Relaxed surfaces of CoRh3P2 (P-4m2)

Miller indices refer to the conventional cell with roughly a = 3.8 Å, c = 5.4 Å. A slab's termination, or an adsorbate's site, needn't be the most stable one. Unless it was free, the lattice is the bulk crystal's, which may come from another functional.

A (001) slab (4 Co, 8 P and 12 Rh atoms), relaxed in RPBE with the first 10 atoms held:
24
Lattice="5.4925 0 0 0 5.4925 0 0 0 25.3323" pbc="T T F"
Rh 0 0 11.248
Rh 2.746 0 11.248
Rh 0 2.746 11.248
Rh 2.746 2.746 11.248
P 4.119 1.373 12.666
P 1.373 4.119 12.666
Co 0 0 13.996
Rh 2.746 0 13.996
Rh 0 2.746 13.996
Co 2.746 2.746 13.996
P 4.119 1.373 7.508
Rh 0.095 2.842 8.483
Rh 2.651 5.397 8.483
Co 5.432 0.061 8.625
Co 2.807 2.685 8.625
P 1.373 1.373 9.807
P 4.119 4.119 9.807
P 1.373 1.373 15.33
P 4.119 4.119 15.33
Rh 5.488 0.004 16.642
Rh 2.75 2.742 16.642
Rh 2.79 0.044 16.735
Rh 5.448 2.702 16.735
P 1.373 4.119 17.821

A (001) slab with N added as an adsorbate (4 Co, 1 N, 8 P and 12 Rh atoms), relaxed in RPBE with the first 17 atoms held:
25
Lattice="5.4925 0 0 0 5.4925 0 0 0 25.3323" pbc="T T F"
P 1.373 4.119 6.261
Rh 2.79 0.044 7.347
Rh 5.448 2.702 7.347
Rh 5.488 0.004 7.44
Rh 2.75 2.742 7.44
P 1.373 1.373 8.752
P 4.119 4.119 8.752
Co 0 0 10.086
Rh 2.746 0 10.086
Rh 0 2.746 10.086
Co 2.746 2.746 10.086
P 4.119 1.373 11.416
P 1.373 4.119 11.416
Rh 0 0 12.834
Rh 2.746 0 12.834
Rh 0 2.746 12.834
Rh 2.746 2.746 12.834
P 1.373 1.373 14.204
P 4.118 4.118 14.204
Rh 5.485 2.741 15.617
Co 2.645 2.837 15.603
Co 0.092 5.393 15.603
Rh 2.745 5.49 15.616
N 1.368 4.117 16.196
P 4.114 1.371 16.745

A (001) slab with N added as an adsorbate (4 Co, 1 N, 8 P and 12 Rh atoms), relaxed in RPBE with the first 17 atoms held:
25
Lattice="5.4925 0 0 0 5.4925 0 0 0 25.3323" pbc="T T F"
P 4.119 1.373 6.258
Rh 0.095 2.842 7.233
Rh 2.651 5.397 7.233
Co 5.432 0.061 7.375
Co 2.807 2.685 7.375
P 1.373 1.373 8.557
P 4.119 4.119 8.557
Rh 0 0 9.998
Rh 2.746 0 9.998
Rh 0 2.746 9.998
Rh 2.746 2.746 9.998
P 4.119 1.373 11.416
P 1.373 4.119 11.416
Co 0 0 12.746
Rh 2.746 0 12.746
Rh 0 2.746 12.746
Co 2.746 2.746 12.746
P 1.373 1.373 14.031
P 4.119 4.119 14.031
Rh 2.774 0.028 15.536
Rh 5.471 0.021 15.492
Rh 2.768 2.725 15.492
Rh 5.465 2.718 15.536
N 4.119 1.373 16.241
P 1.373 4.119 16.711

A (001) slab with O added as an adsorbate (4 Co, 1 O, 8 P and 12 Rh atoms), relaxed in RPBE with the first 17 atoms held:
25
Lattice="5.4925 0 0 0 5.4925 0 0 0 25.3323" pbc="T T F"
P 4.119 1.373 6.258
Rh 0.095 2.842 7.233
Rh 2.651 5.397 7.233
Co 5.432 0.061 7.375
Co 2.807 2.685 7.375
P 1.373 1.373 8.557
P 4.119 4.119 8.557
Rh 0 0 9.998
Rh 2.746 0 9.998
Rh 0 2.746 9.998
Rh 2.746 2.746 9.998
P 4.119 1.373 11.416
P 1.373 4.119 11.416
Co 0 0 12.746
Rh 2.746 0 12.746
Rh 0 2.746 12.746
Co 2.746 2.746 12.746
P 1.373 1.374 14.085
P 4.119 4.119 14.085
Rh 5.477 0.016 15.395
Rh 2.761 2.731 15.396
Rh 2.793 0.047 15.481
Rh 5.446 2.699 15.481
P 1.373 4.12 16.63
O 1.374 4.119 18.134

A (001) slab with O added as an adsorbate (4 Co, 1 O, 8 P and 12 Rh atoms), relaxed in RPBE with the first 17 atoms held:
25
Lattice="5.4925 0 0 0 5.4925 0 0 0 25.3323" pbc="T T F"
P 1.373 4.119 6.261
Rh 2.79 0.044 7.347
Rh 5.448 2.702 7.347
Rh 5.488 0.004 7.44
Rh 2.75 2.742 7.44
P 1.373 1.373 8.752
P 4.119 4.119 8.752
Co 0 0 10.086
Rh 2.746 0 10.086
Rh 0 2.746 10.086
Co 2.746 2.746 10.086
P 4.119 1.373 11.416
P 1.373 4.119 11.416
Rh 0 0 12.834
Rh 2.746 0 12.834
Rh 0 2.746 12.834
Rh 2.746 2.746 12.834
P 1.373 1.373 14.281
P 4.119 4.119 14.281
Co 5.445 0.048 15.459
Co 2.795 2.697 15.459
Rh 0.105 2.85 15.595
Rh 2.643 5.387 15.596
P 4.121 1.372 16.652
O 4.123 1.379 18.16

A (001) slab with O added as an adsorbate (4 Co, 1 O, 8 P and 12 Rh atoms), relaxed in RPBE with the first 17 atoms held:
25
Lattice="5.4925 0 0 0 5.4925 0 0 0 25.3323" pbc="T T F"
P 1.373 4.119 6.261
Rh 2.79 0.044 7.347
Rh 5.448 2.702 7.347
Rh 5.488 0.004 7.44
Rh 2.75 2.742 7.44
P 1.373 1.373 8.752
P 4.119 4.119 8.752
Co 0 0 10.086
Rh 2.746 0 10.086
Rh 0 2.746 10.086
Co 2.746 2.746 10.086
P 4.119 1.373 11.416
P 1.373 4.119 11.416
Rh 0 0 12.834
Rh 2.746 0 12.834
Rh 0 2.746 12.834
Rh 2.746 2.746 12.834
P 1.398 1.378 14.231
P 4.114 4.095 14.231
Co 2.85 2.642 15.47
Co 0.014 5.479 15.571
Rh 0.116 2.797 15.653
Rh 2.695 5.377 15.653
P 4.137 1.355 16.638
O 1.092 4.4 16.604
